Relaxed surfaces of Mo3Nb4W2 (I4/mmm)

Miller indices refer to the conventional cell with roughly a = 3.2 Å, c = 28.9 Å. A slab's termination, or an adsorbate's site, needn't be the most stable one. Unless it was free, the lattice is the bulk crystal's, which may come from another functional.

A (110) slab (12 Mo, 16 Nb and 8 W atoms), relaxed in r2SCAN:
36
Lattice="4.5435 0 0 -2.2717 14.4884 0 0 0 21.5952" pbc="T T F"
Mo 0 0 7.439
Mo 0.001 3.253 7.44
Nb 2.271 4.828 7.413
Nb 0 9.66 7.413
Mo 2.271 11.236 7.44
Nb 2.273 1.611 7.458
W 0.001 6.519 7.517
W 2.271 7.97 7.517
Nb -0.001 12.877 7.458
Mo 2.272 0 9.647
Nb 0.001 1.61 9.65
Mo 2.272 3.231 9.643
Mo 0 11.258 9.643
Nb 2.271 12.879 9.65
Nb 0 4.811 9.652
W 2.272 6.475 9.665
W 0 8.013 9.665
Nb 2.271 9.677 9.652
Mo 0 0 11.948
Nb 2.272 1.61 11.946
Nb 2.272 4.811 11.944
W 0 6.475 11.93
W 2.272 8.013 11.93
Nb 0 9.677 11.944
Nb -0.001 12.879 11.946
Mo 0 3.231 11.952
Mo 2.272 11.258 11.952
Nb 0.001 1.611 14.137
W 2.273 6.519 14.078
W -0.001 7.97 14.078
Nb 2.27 12.877 14.137
Mo 2.272 0 14.156
Mo 2.272 3.253 14.155
Nb 0 4.828 14.182
Nb 2.272 9.66 14.182
Mo -0.001 11.236 14.155

A (110) slab with C added as an adsorbate (1 C, 24 Mo, 32 Nb and 16 W atoms), relaxed in r2SCAN with the first 36 atoms held:
73
Lattice="9.0869 0 0 -2.2717 14.4884 0 0 0 21.5952" pbc="T T F"
Mo 0 0 6.189
Mo 4.543 0 6.189
Nb 2.273 1.611 6.208
Nb 6.817 1.611 6.208
Mo 0.001 3.253 6.19
Mo 4.544 3.253 6.19
Nb 2.271 4.828 6.163
Nb 6.815 4.828 6.163
Nb 0 9.66 6.163
Nb 4.544 9.66 6.163
Mo 2.271 11.236 6.19
Mo 6.815 11.236 6.19
Nb -0.001 12.877 6.208
Nb 4.542 12.877 6.208
W 0.001 6.519 6.267
W 4.544 6.519 6.267
W 2.271 7.97 6.267
W 6.814 7.97 6.267
Mo 2.272 0 8.397
Mo 6.815 0 8.397
Nb 0.001 1.61 8.4
Nb 4.544 1.61 8.4
Mo 2.272 3.231 8.393
Mo 6.815 3.231 8.393
Nb 0 4.811 8.402
Nb 4.544 4.811 8.402
W 2.272 6.475 8.415
W 6.815 6.475 8.415
W 0 8.013 8.415
W 4.544 8.013 8.415
Nb 2.271 9.677 8.402
Nb 6.815 9.677 8.402
Mo 0 11.258 8.393
Mo 4.543 11.258 8.393
Nb 2.271 12.879 8.4
Nb 6.815 12.879 8.4
W -0.001 6.435 10.642
Mo 4.553 0.014 10.691
Mo 9.077 0.014 10.693
Nb 2.273 1.619 10.691
Nb 6.813 1.607 10.684
Mo -0.002 3.232 10.698
Mo 4.544 3.231 10.689
Nb 2.282 4.801 10.683
Nb 6.804 4.796 10.683
W 4.544 6.477 10.669
W 2.275 7.997 10.697
W 6.813 7.997 10.696
Nb 0.001 9.686 10.746
Nb 4.544 9.677 10.71
Mo 2.275 11.262 10.713
Mo 6.814 11.262 10.713
Nb 0 12.928 10.66
Nb 4.542 12.875 10.67
W 2.348 6.447 12.834
W 6.74 6.447 12.834
Mo 6.811 0.032 12.896
Mo 2.274 0.072 12.924
Nb -0.002 1.62 12.897
Nb 4.542 1.639 12.9
Mo 2.284 3.243 12.906
Mo 6.803 3.211 12.905
Nb -0.008 4.768 12.937
Nb 4.547 4.797 12.929
W 0 7.71 12.86
W 4.543 7.977 12.867
Nb 2.251 9.658 12.929
Nb 6.839 9.656 12.929
Mo 4.543 11.25 12.95
Mo 0.007 11.624 12.935
Nb 2.367 12.934 12.891
Nb 6.718 12.927 12.889
C 0.001 9.666 13.207

A (110) slab with C added as an adsorbate (1 C, 24 Mo, 32 Nb and 16 W atoms), relaxed in r2SCAN with the first 36 atoms held:
73
Lattice="9.0869 0 0 -2.2717 14.4884 0 0 0 21.5952" pbc="T T F"
Mo 0 0 6.189
Mo 4.543 0 6.189
Nb 2.273 1.611 6.208
Nb 6.817 1.611 6.208
Mo 0.001 3.253 6.19
Mo 4.544 3.253 6.19
Nb 2.271 4.828 6.163
Nb 6.815 4.828 6.163
Nb 0 9.66 6.163
Nb 4.544 9.66 6.163
Mo 2.271 11.236 6.19
Mo 6.815 11.236 6.19
Nb -0.001 12.877 6.208
Nb 4.542 12.877 6.208
W 0.001 6.519 6.267
W 4.544 6.519 6.267
W 2.271 7.97 6.267
W 6.814 7.97 6.267
Mo 2.272 0 8.397
Mo 6.815 0 8.397
Nb 0.001 1.61 8.4
Nb 4.544 1.61 8.4
Mo 2.272 3.231 8.393
Mo 6.815 3.231 8.393
Nb 0 4.811 8.402
Nb 4.544 4.811 8.402
W 2.272 6.475 8.415
W 6.815 6.475 8.415
W 0 8.013 8.415
W 4.544 8.013 8.415
Nb 2.271 9.677 8.402
Nb 6.815 9.677 8.402
Mo 0 11.258 8.393
Mo 4.543 11.258 8.393
Nb 2.271 12.879 8.4
Nb 6.815 12.879 8.4
Mo 0.002 0.007 10.708
Mo 4.541 0.008 10.71
Nb 2.27 1.605 10.673
Nb 6.817 1.654 10.667
Mo 0.009 3.247 10.694
Mo 4.533 3.245 10.697
Nb 2.269 4.809 10.68
Nb 6.818 4.818 10.689
W 0.003 6.478 10.671
W 4.541 6.471 10.672
W 2.266 8 10.676
W 6.824 8.003 10.677
Nb 4.544 9.642 10.669
Nb 0.002 9.683 10.68
Mo 2.273 11.248 10.714
Mo 6.815 11.248 10.716
Nb 0 12.879 10.711
Nb 4.543 12.886 10.736
W 2.272 6.486 12.834
W 6.818 6.505 12.831
W 4.54 7.931 12.84
W 0.008 7.955 12.827
Mo 2.27 0.013 12.948
Mo 6.818 0.352 12.945
Nb 0.085 1.674 12.894
Nb 4.457 1.67 12.892
Mo 2.261 3.28 12.898
Mo 6.822 3.324 12.914
Nb 4.535 4.845 12.933
Nb 0.006 4.867 12.942
Nb 2.2 9.596 12.941
Nb 6.895 9.603 12.939
Mo 4.541 10.923 12.949
Mo 0.002 11.245 12.942
Nb 2.285 12.874 12.894
Nb 6.801 12.879 12.895
C 4.542 12.882 13.194

A (110) slab (24 Mo, 32 Nb and 16 W atoms), relaxed in r2SCAN with the first 36 atoms held:
72
Lattice="9.0869 0 0 -2.2717 14.4884 0 0 0 21.5952" pbc="T T F"
Mo 0 0 6.189
Mo 4.543 0 6.189
Nb 2.273 1.611 6.208
Nb 6.817 1.611 6.208
Mo 0.001 3.253 6.19
Mo 4.544 3.253 6.19
Nb 2.271 4.828 6.163
Nb 6.815 4.828 6.163
Nb 0 9.66 6.163
Nb 4.544 9.66 6.163
Mo 2.271 11.236 6.19
Mo 6.815 11.236 6.19
Nb -0.001 12.877 6.208
Nb 4.542 12.877 6.208
W 0.001 6.519 6.267
W 4.544 6.519 6.267
W 2.271 7.97 6.267
W 6.814 7.97 6.267
Mo 2.272 0 8.397
Mo 6.815 0 8.397
Nb 0.001 1.61 8.4
Nb 4.544 1.61 8.4
Mo 2.272 3.231 8.393
Mo 6.815 3.231 8.393
Nb 0 4.811 8.402
Nb 4.544 4.811 8.402
W 2.272 6.475 8.415
W 6.815 6.475 8.415
W 0 8.013 8.415
W 4.544 8.013 8.415
Nb 2.271 9.677 8.402
Nb 6.815 9.677 8.402
Mo 0 11.258 8.393
Mo 4.543 11.258 8.393
Nb 2.271 12.879 8.4
Nb 6.815 12.879 8.4
Mo 0 0 10.697
Mo 4.544 0 10.696
Nb 2.272 1.61 10.693
Nb 6.815 1.61 10.693
Mo -0.001 3.233 10.7
Mo 4.542 3.233 10.7
Nb 2.272 4.811 10.691
Nb 6.815 4.811 10.691
W 0 6.476 10.68
W 4.543 6.476 10.679
W 2.272 8.013 10.679
W 6.815 8.013 10.679
Nb 0 9.678 10.691
Nb 4.543 9.678 10.691
Mo 2.272 11.256 10.7
Mo 6.816 11.256 10.7
Nb 0 12.88 10.693
Nb 4.543 12.879 10.693
W 2.272 6.518 12.831
W 6.815 6.518 12.831
W 0 7.97 12.83
W 4.543 7.971 12.829
Mo 2.272 0 12.909
Mo 6.814 0 12.909
Nb -0.002 1.612 12.884
Nb 4.541 1.612 12.885
Mo 2.271 3.256 12.905
Mo 6.814 3.255 12.905
Nb -0.001 4.831 12.929
Nb 4.542 4.83 12.929
Nb 2.272 9.658 12.928
Nb 6.816 9.658 12.928
Mo 0 11.235 12.905
Mo 4.543 11.232 12.904
Nb 2.274 12.876 12.885
Nb 6.817 12.876 12.884

A (110) slab with O added as an adsorbate (24 Mo, 32 Nb, 1 O and 16 W atoms), relaxed in r2SCAN with the first 36 atoms held:
73
Lattice="9.0869 0 0 -2.2717 14.4884 0 0 0 21.5952" pbc="T T F"
Mo 0 0 6.189
Mo 4.543 0 6.189
Nb 2.273 1.611 6.208
Nb 6.817 1.611 6.208
Mo 0.001 3.253 6.19
Mo 4.544 3.253 6.19
Nb 2.271 4.828 6.163
Nb 6.815 4.828 6.163
Nb 0 9.66 6.163
Nb 4.544 9.66 6.163
Mo 2.271 11.236 6.19
Mo 6.815 11.236 6.19
Nb -0.001 12.877 6.208
Nb 4.542 12.877 6.208
W 0.001 6.519 6.267
W 4.544 6.519 6.267
W 2.271 7.97 6.267
W 6.814 7.97 6.267
Mo 2.272 0 8.397
Mo 6.815 0 8.397
Nb 0.001 1.61 8.4
Nb 4.544 1.61 8.4
Mo 2.272 3.231 8.393
Mo 6.815 3.231 8.393
Nb 0 4.811 8.402
Nb 4.544 4.811 8.402
W 2.272 6.475 8.415
W 6.815 6.475 8.415
W 0 8.013 8.415
W 4.544 8.013 8.415
Nb 2.271 9.677 8.402
Nb 6.815 9.677 8.402
Mo 0 11.258 8.393
Mo 4.543 11.258 8.393
Nb 2.271 12.879 8.4
Nb 6.815 12.879 8.4
Mo 4.547 0 10.714
Mo 9.079 -0.001 10.688
Nb 2.269 1.616 10.705
Nb 6.816 1.613 10.698
Mo -0.006 3.23 10.697
Mo 4.55 3.245 10.685
Nb 2.27 4.809 10.69
Nb 6.817 4.812 10.687
W 0 6.476 10.677
W 4.547 6.478 10.681
W 2.274 8.008 10.68
W 6.817 8.014 10.678
Nb -0.001 9.678 10.69
Nb 4.544 9.677 10.686
Mo 2.279 11.243 10.686
Mo 6.811 11.257 10.697
Nb -0.004 12.871 10.705
Nb 4.544 12.874 10.698
W 2.27 6.513 12.826
W 6.824 6.516 12.827
W 0.003 7.971 12.827
W 4.548 7.972 12.829
Mo 6.895 0.003 12.905
Nb -0.02 1.607 12.902
Mo 2.263 3.252 12.88
Mo 6.823 3.263 12.918
Nb -0.004 4.847 12.925
Nb 4.555 4.818 12.911
Nb 6.805 9.637 12.926
Nb 2.29 9.671 12.91
Mo -0.012 11.228 12.883
Mo 4.548 11.232 12.916
Nb 2.278 12.891 12.948
Nb 6.801 12.879 12.904
Mo -0.085 14.482 12.922
Nb 4.554 1.597 12.951
O 3.979 0 14.07

A (110) slab with O added as an adsorbate (24 Mo, 32 Nb, 1 O and 16 W atoms), relaxed in r2SCAN with the first 36 atoms held:
73
Lattice="9.0869 0 0 -2.2717 14.4884 0 0 0 21.5952" pbc="T T F"
Mo 0 0 6.189
Mo 4.543 0 6.189
Nb 2.273 1.611 6.208
Nb 6.817 1.611 6.208
Mo 0.001 3.253 6.19
Mo 4.544 3.253 6.19
Nb 2.271 4.828 6.163
Nb 6.815 4.828 6.163
Nb 0 9.66 6.163
Nb 4.544 9.66 6.163
Mo 2.271 11.236 6.19
Mo 6.815 11.236 6.19
Nb -0.001 12.877 6.208
Nb 4.542 12.877 6.208
W 0.001 6.519 6.267
W 4.544 6.519 6.267
W 2.271 7.97 6.267
W 6.814 7.97 6.267
Mo 2.272 0 8.397
Mo 6.815 0 8.397
Nb 0.001 1.61 8.4
Nb 4.544 1.61 8.4
Mo 2.272 3.231 8.393
Mo 6.815 3.231 8.393
Nb 0 4.811 8.402
Nb 4.544 4.811 8.402
W 2.272 6.475 8.415
W 6.815 6.475 8.415
W 0 8.013 8.415
W 4.544 8.013 8.415
Nb 2.271 9.677 8.402
Nb 6.815 9.677 8.402
Mo 0 11.258 8.393
Mo 4.543 11.258 8.393
Nb 2.271 12.879 8.4
Nb 6.815 12.879 8.4
Nb 2.271 1.613 10.696
Nb 6.814 1.607 10.691
Mo -0.003 3.223 10.7
Mo 4.543 3.232 10.696
Nb 2.271 4.811 10.688
Nb 6.814 4.809 10.687
W -0.002 6.455 10.655
W 4.546 6.48 10.681
W 2.262 8.009 10.689
W 6.827 8.009 10.693
Nb -0.001 9.678 10.686
Nb 4.544 9.677 10.697
Mo 2.272 11.253 10.714
Mo 6.82 11.253 10.717
Nb -0.003 12.893 10.669
Nb 4.547 12.876 10.696
Mo 2.274 14.487 10.692
Mo 6.813 14.485 10.692
W 2.266 6.521 12.819
W 6.825 6.526 12.835
W 4.546 7.984 12.834
Mo 6.821 0.018 12.899
Nb -0.005 1.604 12.884
Nb 4.543 1.607 12.883
Mo 6.807 3.247 12.898
Mo 2.272 3.274 12.892
Nb 4.545 4.818 12.922
Nb -0.011 4.85 12.911
W 0.004 7.984 12.895
Mo 4.557 11.231 12.928
Mo 0.006 11.257 12.935
Nb 2.262 12.868 12.878
Nb 6.826 12.869 12.895
Mo -0.01 14.468 12.893
Nb 2.295 9.66 12.981
Nb 6.776 9.664 12.972
O 0.198 9.571 14.054

A (110) slab with O added as an adsorbate (24 Mo, 32 Nb, 1 O and 16 W atoms), relaxed in r2SCAN with the first 36 atoms held:
73
Lattice="9.0869 0 0 -2.2717 14.4884 0 0 0 21.5952" pbc="T T F"
Mo 0 0 6.189
Mo 4.543 0 6.189
Nb 2.273 1.611 6.208
Nb 6.817 1.611 6.208
Mo 0.001 3.253 6.19
Mo 4.544 3.253 6.19
Nb 2.271 4.828 6.163
Nb 6.815 4.828 6.163
Nb 0 9.66 6.163
Nb 4.544 9.66 6.163
Mo 2.271 11.236 6.19
Mo 6.815 11.236 6.19
Nb -0.001 12.877 6.208
Nb 4.542 12.877 6.208
W 0.001 6.519 6.267
W 4.544 6.519 6.267
W 2.271 7.97 6.267
W 6.814 7.97 6.267
Mo 2.272 0 8.397
Mo 6.815 0 8.397
Nb 0.001 1.61 8.4
Nb 4.544 1.61 8.4
Mo 2.272 3.231 8.393
Mo 6.815 3.231 8.393
Nb 0 4.811 8.402
Nb 4.544 4.811 8.402
W 2.272 6.475 8.415
W 6.815 6.475 8.415
W 0 8.013 8.415
W 4.544 8.013 8.415
Nb 2.271 9.677 8.402
Nb 6.815 9.677 8.402
Mo 0 11.258 8.393
Mo 4.543 11.258 8.393
Nb 2.271 12.879 8.4
Nb 6.815 12.879 8.4
Mo 0 0 10.711
Mo 4.543 0 10.697
Nb 2.277 1.612 10.707
Nb 6.81 1.612 10.706
Mo -0.001 3.226 10.701
Mo 4.543 3.255 10.673
Nb 2.272 4.809 10.686
Nb 6.815 4.813 10.687
W -0.002 6.472 10.677
W 4.544 6.482 10.679
W 2.272 8.007 10.679
W 6.817 8.016 10.677
Nb 0 9.676 10.687
Nb 4.543 9.679 10.686
Mo 2.272 11.233 10.673
Mo 6.816 11.262 10.701
Nb 0.005 12.876 10.706
Nb 4.539 12.877 10.707
W 2.269 6.512 12.828
W 6.818 6.52 12.826
W -0.003 7.968 12.826
W 4.546 7.976 12.828
Mo 6.828 0.005 12.935
Nb -0.005 1.588 12.895
Nb 4.546 1.643 12.935
Mo 2.278 3.25 12.902
Mo 6.81 3.261 12.905
Nb 0.003 4.844 12.916
Nb 4.539 4.828 12.909
Nb 6.812 9.644 12.916
Nb 2.276 9.661 12.909
Mo 0.005 11.227 12.905
Mo 4.537 11.238 12.902
Nb 2.269 12.845 12.935
Nb 6.82 12.9 12.895
Mo -0.013 14.484 12.935
O 4.543 0 14.078

A (109) slab (12 Mo, 16 Nb and 8 W atoms), relaxed in r2SCAN:
36
Lattice="3.2127 0 0 -1.6064 20.4677 0 0 0 21.6692" pbc="T T F"
Nb 0 11.42 7.429
Mo 1.606 0.048 7.489
Nb 0 2.305 7.475
Mo 1.606 4.576 7.479
Nb 0 6.852 7.473
Mo 1.606 9.184 7.486
W 0 15.86 7.537
Nb 1.606 18.221 7.494
W 1.606 13.732 7.573
Nb 0 9.152 9.649
Nb 0 0.042 9.687
Mo 1.606 2.313 9.683
Nb 0 4.58 9.674
Mo 1.606 6.87 9.659
W 1.606 11.446 9.714
W 0 13.641 9.709
Nb 1.606 15.962 9.749
Mo 0 18.228 9.679
Nb 0 6.863 11.921
Mo 1.606 0.045 11.986
Nb 0 2.315 11.983
Mo 1.606 4.597 11.991
W 1.606 9.184 11.961
W 0 11.38 11.955
Nb 1.606 13.673 12.021
Mo 0 15.955 12.01
Nb 1.606 18.246 11.995
W 1.606 6.965 14.132
W 0 9.093 14.096
Nb 0 0.052 14.194
Mo 1.606 2.309 14.18
Nb 0 4.604 14.175
Nb 1.606 11.405 14.24
Mo 0 13.641 14.183
Nb 1.606 15.973 14.196
Mo 0 18.249 14.19

A (109) slab with C added as an adsorbate (1 C, 24 Mo, 32 Nb and 16 W atoms), relaxed in r2SCAN with the first 36 atoms held:
73
Lattice="6.4254 0 0 -1.6064 20.4677 0 0 0 21.6692" pbc="T T F"
Mo 1.606 0.048 6.239
Mo 4.819 0.048 6.239
Nb 0 2.305 6.225
Nb 3.213 2.305 6.225
Mo 1.606 4.576 6.229
Mo 4.819 4.576 6.229
Nb 0 6.852 6.223
Nb 3.213 6.852 6.223
Mo 1.606 9.184 6.236
Mo 4.819 9.184 6.236
Nb 0 11.42 6.179
Nb 3.213 11.42 6.179
Nb 1.606 18.221 6.244
Nb 4.819 18.221 6.244
W 1.606 13.732 6.323
W 4.819 13.732 6.323
W 0 15.86 6.287
W 3.213 15.86 6.287
Nb 0 0.042 8.437
Nb 3.213 0.042 8.437
Mo 1.606 2.313 8.433
Mo 4.819 2.313 8.433
Nb 0 4.58 8.424
Nb 3.213 4.58 8.424
Mo 1.606 6.87 8.409
Mo 4.819 6.87 8.409
Nb 0 9.152 8.399
Nb 3.213 9.152 8.399
Mo 0 18.228 8.429
Mo 3.213 18.228 8.429
W 1.606 11.446 8.464
W 4.819 11.446 8.464
W 0 13.641 8.459
W 3.213 13.641 8.459
Nb 1.606 15.962 8.499
Nb 4.819 15.962 8.499
Nb 3.212 6.852 10.59
Mo 1.605 0.043 10.73
Mo 4.821 0.043 10.73
Nb 0 2.314 10.735
Nb 3.213 2.284 10.711
Nb 0 6.854 10.726
W 1.607 9.198 10.736
W 4.818 9.198 10.736
W 0 11.391 10.711
W 3.213 11.411 10.692
Nb 1.605 18.247 10.739
Nb 4.82 18.249 10.738
Mo 1.604 4.579 10.75
Mo 4.821 4.579 10.752
Nb 1.605 13.684 10.767
Nb 4.819 13.684 10.767
Mo -0.001 15.958 10.758
Mo 3.213 15.96 10.758
W 3.212 9.241 12.833
Nb 3.211 4.424 12.938
W 1.898 6.917 12.912
W 4.525 6.917 12.911
W -0.001 9.092 12.855
Mo -0.002 13.643 12.94
Mo 3.213 13.663 12.944
Nb 1.612 15.985 12.949
Nb 4.812 15.984 12.95
Mo 0.005 18.25 12.943
Mo 3.207 18.242 12.942
Nb 3.214 0.044 12.96
Nb 0.002 0.05 12.953
Mo 1.587 2.263 12.955
Mo 4.84 2.268 12.956
Nb -0.001 4.632 12.965
Nb 1.586 11.453 13.003
Nb 4.84 11.456 13.003
C -0.001 6.936 13.337

A (109) slab with C added as an adsorbate (1 C, 24 Mo, 32 Nb and 16 W atoms), relaxed in r2SCAN with the first 36 atoms held:
73
Lattice="6.4254 0 0 -1.6064 20.4677 0 0 0 21.6692" pbc="T T F"
Mo 1.606 0.048 6.239
Mo 4.819 0.048 6.239
Nb 0 2.305 6.225
Nb 3.213 2.305 6.225
Mo 1.606 4.576 6.229
Mo 4.819 4.576 6.229
Nb 0 6.852 6.223
Nb 3.213 6.852 6.223
Mo 1.606 9.184 6.236
Mo 4.819 9.184 6.236
Nb 0 11.42 6.179
Nb 3.213 11.42 6.179
Nb 1.606 18.221 6.244
Nb 4.819 18.221 6.244
W 1.606 13.732 6.323
W 4.819 13.732 6.323
W 0 15.86 6.287
W 3.213 15.86 6.287
Nb 0 0.042 8.437
Nb 3.213 0.042 8.437
Mo 1.606 2.313 8.433
Mo 4.819 2.313 8.433
Nb 0 4.58 8.424
Nb 3.213 4.58 8.424
Mo 1.606 6.87 8.409
Mo 4.819 6.87 8.409
Nb 0 9.152 8.399
Nb 3.213 9.152 8.399
Mo 0 18.228 8.429
Mo 3.213 18.228 8.429
W 1.606 11.446 8.464
W 4.819 11.446 8.464
W 0 13.641 8.459
W 3.213 13.641 8.459
Nb 1.606 15.962 8.499
Nb 4.819 15.962 8.499
Nb 3.213 2.313 10.665
Nb -0.001 6.87 10.671
Nb 3.212 6.888 10.656
W 1.605 9.194 10.708
W 4.819 9.194 10.708
W 0 11.388 10.702
W 3.213 11.388 10.704
Nb 1.607 18.21 10.716
Nb 4.82 18.234 10.74
Mo 1.606 0.023 10.752
Mo 4.822 0.023 10.753
Nb 0 2.314 10.783
Mo 1.604 4.613 10.754
Mo 4.82 4.613 10.754
Nb 1.606 13.677 10.766
Nb 4.819 13.679 10.765
Mo -0.001 15.947 10.754
Mo 3.214 15.947 10.754
W -0.001 9.109 12.846
W 3.212 9.11 12.846
Nb -0.002 4.62 12.944
Nb 3.209 4.788 12.936
W 1.587 7.006 12.9
W 4.836 7.007 12.902
Mo 0.004 13.643 12.941
Mo 3.209 13.636 12.945
Nb 0.003 0.036 12.955
Mo 1.925 2.309 13.005
Mo 4.501 2.309 13.005
Nb 1.608 11.426 12.99
Nb 4.816 11.429 12.989
Nb 1.605 15.955 12.955
Nb 4.82 15.956 12.953
Mo -0.017 18.19 12.967
Mo 3.231 18.192 12.965
Nb 1.61 20.29 12.957
C 0 2.336 13.203

A (109) slab with O added as an adsorbate (24 Mo, 32 Nb, 1 O and 16 W atoms), relaxed in r2SCAN with the first 36 atoms held:
73
Lattice="6.4254 0 0 -1.6064 20.4677 0 0 0 21.6692" pbc="T T F"
Mo 1.606 0.048 6.239
Mo 4.819 0.048 6.239
Nb 0 2.305 6.225
Nb 3.213 2.305 6.225
Mo 1.606 4.576 6.229
Mo 4.819 4.576 6.229
Nb 0 6.852 6.223
Nb 3.213 6.852 6.223
Mo 1.606 9.184 6.236
Mo 4.819 9.184 6.236
Nb 0 11.42 6.179
Nb 3.213 11.42 6.179
Nb 1.606 18.221 6.244
Nb 4.819 18.221 6.244
W 1.606 13.732 6.323
W 4.819 13.732 6.323
W 0 15.86 6.287
W 3.213 15.86 6.287
Nb 0 0.042 8.437
Nb 3.213 0.042 8.437
Mo 1.606 2.313 8.433
Mo 4.819 2.313 8.433
Nb 0 4.58 8.424
Nb 3.213 4.58 8.424
Mo 1.606 6.87 8.409
Mo 4.819 6.87 8.409
Nb 0 9.152 8.399
Nb 3.213 9.152 8.399
Mo 0 18.228 8.429
Mo 3.213 18.228 8.429
W 1.606 11.446 8.464
W 4.819 11.446 8.464
W 0 13.641 8.459
W 3.213 13.641 8.459
Nb 1.606 15.962 8.499
Nb 4.819 15.962 8.499
Mo 1.607 0.04 10.728
Mo 4.82 0.034 10.724
Nb 0.005 2.305 10.739
Nb 3.208 2.306 10.738
Mo 1.607 4.584 10.714
Mo 4.819 4.587 10.75
Nb 0.004 6.867 10.685
Nb 3.207 6.866 10.685
W 1.606 9.195 10.707
W 4.818 9.194 10.71
W -0.001 11.387 10.703
W 3.212 11.386 10.703
Nb 1.606 18.243 10.738
Nb 4.821 18.244 10.737
Nb 1.606 13.677 10.768
Nb 4.819 13.678 10.769
Mo -0.001 15.957 10.759
Mo 3.212 15.956 10.759
Mo 4.82 2.195 12.919
W 1.604 6.99 12.85
W 4.818 7.029 12.932
W -0.006 9.122 12.854
W 3.216 9.122 12.856
Mo 0.005 13.656 12.938
Mo 3.208 13.653 12.938
Nb 1.604 15.958 12.946
Nb 4.819 15.969 12.949
Mo 3.214 18.247 12.939
Mo -0.001 18.261 12.942
Nb 3.222 0.029 12.957
Nb 6.419 0.024 12.957
Mo 1.607 2.285 12.953
Nb -0.006 4.608 12.967
Nb 3.219 4.605 12.966
Nb 1.606 11.417 12.991
Nb 4.817 11.414 12.988
O 4.819 5.331 14.063

A (109) slab with O added as an adsorbate (24 Mo, 32 Nb, 1 O and 16 W atoms), relaxed in r2SCAN with the first 36 atoms held:
73
Lattice="6.4254 0 0 -1.6064 20.4677 0 0 0 21.6692" pbc="T T F"
Mo 1.606 0.048 6.239
Mo 4.819 0.048 6.239
Nb 0 2.305 6.225
Nb 3.213 2.305 6.225
Mo 1.606 4.576 6.229
Mo 4.819 4.576 6.229
Nb 0 6.852 6.223
Nb 3.213 6.852 6.223
Mo 1.606 9.184 6.236
Mo 4.819 9.184 6.236
Nb 0 11.42 6.179
Nb 3.213 11.42 6.179
Nb 1.606 18.221 6.244
Nb 4.819 18.221 6.244
W 1.606 13.732 6.323
W 4.819 13.732 6.323
W 0 15.86 6.287
W 3.213 15.86 6.287
Nb 0 0.042 8.437
Nb 3.213 0.042 8.437
Mo 1.606 2.313 8.433
Mo 4.819 2.313 8.433
Nb 0 4.58 8.424
Nb 3.213 4.58 8.424
Mo 1.606 6.87 8.409
Mo 4.819 6.87 8.409
Nb 0 9.152 8.399
Nb 3.213 9.152 8.399
Mo 0 18.228 8.429
Mo 3.213 18.228 8.429
W 1.606 11.446 8.464
W 4.819 11.446 8.464
W 0 13.641 8.459
W 3.213 13.641 8.459
Nb 1.606 15.962 8.499
Nb 4.819 15.962 8.499
Mo 4.819 0.048 10.726
Mo 1.606 0.056 10.725
Nb -0.001 2.315 10.722
Nb 3.213 2.316 10.723
Mo 1.606 4.596 10.734
Mo 4.82 4.594 10.733
Nb -0.001 6.863 10.668
Nb 3.212 6.861 10.666
W 1.607 9.177 10.707
W 4.818 9.176 10.707
W 0 11.368 10.704
W 3.213 11.369 10.703
Mo 3.212 15.972 10.736
Nb 1.611 18.255 10.75
Nb 4.813 18.255 10.75
Nb 1.613 13.674 10.783
Nb 4.812 13.674 10.783
Mo -0.001 15.965 10.781
Mo 1.606 2.31 12.93
Mo 4.819 2.303 12.93
Nb -0.001 4.602 12.927
Nb 3.215 4.608 12.923
W 1.609 6.953 12.88
W 4.814 6.953 12.879
W 0.001 9.077 12.851
W 3.211 9.076 12.853
Mo 3.214 13.625 12.89
Mo -0.002 18.379 12.929
Nb 0.01 0.079 12.956
Nb 3.204 0.075 12.958
Nb 1.595 11.363 12.989
Nb 4.831 11.363 12.988
Mo 0 13.569 12.964
Nb 1.591 15.98 12.998
Nb 4.831 15.978 13
Mo 3.211 18.282 12.966
O -0.001 15.335 14.102
